Relaxed structures from a DFT study of one Sb atom on free-standing monolayer h-BN with a divacancy

They can include metastable forms and reference structures, such as a clean host or a free molecule. Learned potentials proposed many of the starting structures, and made any amorphous part.

A slab (B35N35Sb, net moment 1 μB), relaxed in r2SCAN+rVV10:
71
Lattice="14.9964 0 0 -7.4982 12.9873 0 0 0 14" pbc="T T F"
N 1.869 6.146 6.142
N 4.375 6.131 6.124
B 3.12 6.856 6.124
N 3.109 8.295 6.149
N 3.134 3.982 6.198
N 5.634 3.966 6.25
B 1.878 4.708 6.199
B 4.385 4.693 6.178
N 6.88 6.123 6.249
B 5.626 6.841 6.181
B 0.614 6.863 6.222
N 0.608 8.306 6.248
N 5.615 8.28 6.206
B 1.86 9.022 6.23
B 4.358 9.005 6.209
B 5.639 2.527 6.345
B 3.148 2.554 6.343
N 0.634 4.006 6.317
B 6.887 4.681 6.291
N -0.635 6.147 6.307
B 8.129 6.839 6.343
B 6.859 8.982 6.348
N 4.344 10.433 6.331
N 1.857 10.462 6.32
N 4.383 1.811 6.395
N 6.885 1.803 6.415
N 8.135 3.96 6.397
B -0.628 4.703 6.382
B 9.389 4.675 6.446
N -3.125 6.132 6.436
N 9.378 6.122 6.408
B 10.622 6.85 6.444
B -1.884 6.863 6.383
N -1.892 8.31 6.407
N 8.12 8.284 6.395
B -0.64 9.027 6.357
N -0.645 10.469 6.414
B 0.612 11.185 6.394
B 3.11 11.177 6.396
N 0.624 12.626 6.449
B 4.375 0.376 6.533
B 6.876 0.362 6.454
B 9.383 0.353 6.511
N 9.391 1.796 6.549
N 1.897 1.855 6.506
B 8.143 2.518 6.451
N -1.862 3.969 6.528
N 10.637 3.955 6.543
B 11.883 4.683 6.5
N -4.385 8.299 6.492
B -3.14 9.028 6.499
B 9.359 9.009 6.53
N 6.839 10.415 6.514
B -1.891 11.191 6.504
N -1.883 12.634 6.5
N 3.128 12.614 6.54
B 10.655 2.506 6.63
B 0.636 2.593 6.567
N -3.153 10.477 6.574
B 5.57 11.138 6.577
N -5.654 10.461 6.712
B -4.399 11.197 6.693
N -4.389 12.652 6.712
B 11.894 0.324 6.762
B 1.932 0.47 6.802
N 11.903 1.785 6.791
B 13.164 2.523 6.756
B 8.056 11.077 6.805
N -0.549 1.907 6.901
N 5.572 12.508 6.906
Sb 14.851 0.085 7.876
